Relaxed crystal structures

Fe5Al8 (I4/mmm), relaxed in r2SCAN:
{"group": "I4/mmm", "cell": {"a": 8.47, "c": 5.021}, "sites": [["Fe", "2a", 0, 0, 0], ["Fe", "8f", 0.25, 0.25, 0.25], ["Al", "8i", 0.317, 0, 0], ["Al", "8j", 0.2793, 0.5, 0]]}
